Relaxed structures: Zn0.8125Mg0.1875Se/CdS0.4375Se0.5625 on InP(001)

Each layer is strained to the substrate's lattice, and an alloy is one quasirandom cell.

A superlattice of the two layers (Cd24Mg5S9Se39Zn19), relaxed in r2SCAN:
96
Lattice="8.3226 0 0 0 8.3226 0 0 0 34.9175" pbc="T T T"
Zn 4.144 0.025 0.72
Zn 0.019 0.077 0.66
Zn 0.027 4.076 0.674
Mg 4.139 4.142 0.697
Se 6.264 0.071 1.995
Se 6.308 4.09 2.045
Se 2.059 0.009 2.055
Se 2.017 4.15 2.117
Zn 2.056 2.056 3.436
Zn 6.268 2.059 3.425
Zn 2.048 6.263 3.425
Mg 6.28 6.261 3.396
Se 4.164 2.028 4.739
Se 0 2.074 4.808
Se 0.055 6.242 4.847
Se 4.114 6.3 4.758
Zn 4.146 0.01 6.143
Zn 0.016 0.008 6.154
Zn 0.018 4.147 6.17
Mg 4.154 4.161 6.154
Se 2.076 0.006 7.499
Se 6.303 4.165 7.547
Se 6.249 8.321 7.477
Se 2.029 4.159 7.567
Zn 6.271 2.055 8.849
Zn 2.056 2.058 8.858
Zn 2.055 6.268 8.865
Zn 6.271 6.269 8.859
Se 4.16 2.031 10.141
Se 0.008 2.073 10.22
Se 0.001 6.253 10.239
Se 4.164 6.302 10.162
Zn 4.152 0.02 11.532
Zn 0.017 0.014 11.574
Zn 0.017 4.151 11.57
Mg 4.162 4.154 11.552
Se 2.093 0 12.915
Se 6.236 0.05 12.869
Se 6.302 4.113 12.938
Se 2.033 4.169 12.969
Zn 2.066 2.068 14.276
Zn 6.26 2.055 14.277
Zn 2.077 6.262 14.298
Mg 6.249 6.266 14.314
Se 0.005 2.046 15.624
Se 4.159 2.062 15.595
Se 0.067 6.28 15.686
Se 4.096 6.26 15.684
Cd 0.008 4.144 17.21
Cd 4.155 4.128 17.224
Cd 0.06 0.02 17.314
Cd 4.096 0.034 17.287
S 2.082 0.028 18.833
Se 6.236 0.019 18.831
Se 2.074 4.132 18.823
Se 6.249 4.141 18.819
Cd 2.081 6.295 20.311
Cd 2.033 2.027 20.395
Cd 6.237 6.237 20.406
Cd 6.293 2.084 20.468
S 0.028 2.071 21.949
Se 4.135 2.073 21.971
Se 0.031 6.244 21.96
Se 4.125 6.245 21.967
Cd 0.053 0.061 23.493
Cd 0.058 4.092 23.482
Cd 4.094 4.16 23.568
Cd 4.098 8.318 23.577
S 2.049 0.02 25.064
Se 6.263 0.021 25.059
S 2.049 4.136 25.06
Se 6.263 4.133 25.056
Cd 2.017 6.237 26.484
Cd 2.078 2.08 26.558
Cd 6.294 6.241 26.621
Cd 6.235 2.073 26.698
S 0.037 2.074 28.079
S 4.115 2.065 28.087
S 0.038 6.246 28.076
Se 4.115 6.252 28.09
Cd 0.009 4.163 29.521
Cd 0.063 8.319 29.542
Cd 4.09 0.06 29.649
Cd 4.145 4.096 29.6
S 2.038 0.017 31.135
Se 6.275 0.022 31.115
Se 2.049 4.149 31.174
Se 6.265 4.135 31.152
Cd 1.987 2.009 32.699
Cd 2.056 6.318 32.662
Cd 6.26 6.256 32.706
Cd 6.331 2.061 32.778
Se 4.132 2.013 34.222
S 0.028 2.075 34.319
Se 0.012 6.24 34.329
Se 4.145 6.314 34.268
